Relaxed surfaces of Ag (P63/mmc)

Miller indices refer to the conventional cell with roughly a = 2.9 Å, c = 4.8 Å. A slab's termination, or an adsorbate's site, needn't be the most stable one. Unless it was free, the lattice is the bulk crystal's, which may come from another functional.

A (0001) slab with H2O added as an adsorbate (Ag28H2O), relaxed in r2SCAN with the first 14 atoms held:
31
Lattice="-1.4489 7.5285 0 -7.2443 2.5095 0 0 0 21.5454" pbc="T T F"
Ag -1.449 0.837 5.977
Ag -5.795 3.346 5.977
Ag -2.898 3.346 5.977
Ag -7.244 5.856 5.977
Ag -4.347 5.856 5.977
Ag -1.449 5.856 5.977
Ag -5.795 8.365 5.977
Ag -2.898 1.673 8.337
Ag -7.244 4.183 8.337
Ag -4.347 4.183 8.337
Ag -1.449 4.183 8.337
Ag -5.795 6.692 8.337
Ag -2.898 6.692 8.337
Ag -7.244 9.202 8.337
Ag -1.443 0.839 10.712
Ag -5.801 3.349 10.711
Ag -2.895 3.343 10.694
Ag -7.244 5.847 10.718
Ag -4.35 5.853 10.693
Ag -1.448 5.855 10.691
Ag -5.795 8.362 10.686
Ag -2.909 1.674 13.057
Ag -7.245 4.189 13.102
Ag -4.338 4.177 13.058
Ag -1.453 4.191 13.063
Ag -5.783 6.698 13.062
Ag -2.903 6.681 13.052
Ag -7.241 9.187 13.051
H -0.78 0.789 15.745
O -7.254 3.877 15.697
H -6.501 3.276 15.754

A (0001) slab with NH3 added as an adsorbate (Ag28H3N), relaxed in r2SCAN with the first 14 atoms held:
32
Lattice="-1.4489 7.5285 0 -7.2443 2.5095 0 0 0 21.5454" pbc="T T F"
Ag -1.449 0.837 5.977
Ag -5.795 3.346 5.977
Ag -2.898 3.346 5.977
Ag -7.244 5.856 5.977
Ag -4.347 5.856 5.977
Ag -1.449 5.856 5.977
Ag -5.795 8.365 5.977
Ag -2.898 1.673 8.337
Ag -7.244 4.183 8.337
Ag -4.347 4.183 8.337
Ag -1.449 4.183 8.337
Ag -5.795 6.692 8.337
Ag -2.898 6.692 8.337
Ag -7.244 9.202 8.337
Ag -1.458 0.844 10.725
Ag -5.791 3.343 10.691
Ag -2.897 3.334 10.725
Ag -7.247 5.855 10.691
Ag -4.344 5.86 10.691
Ag -1.447 5.856 10.679
Ag -5.783 8.371 10.725
Ag -2.895 1.673 13.126
Ag -7.224 4.181 13.056
Ag -4.351 4.199 13.056
Ag -1.428 4.197 13.054
Ag -5.803 6.678 13.057
Ag -2.892 6.669 13.054
Ag -7.263 9.21 13.055
N -2.883 1.683 15.542
H -2.008 1.311 15.892
H -2.994 2.628 15.892
H -5.09 8.645 15.902
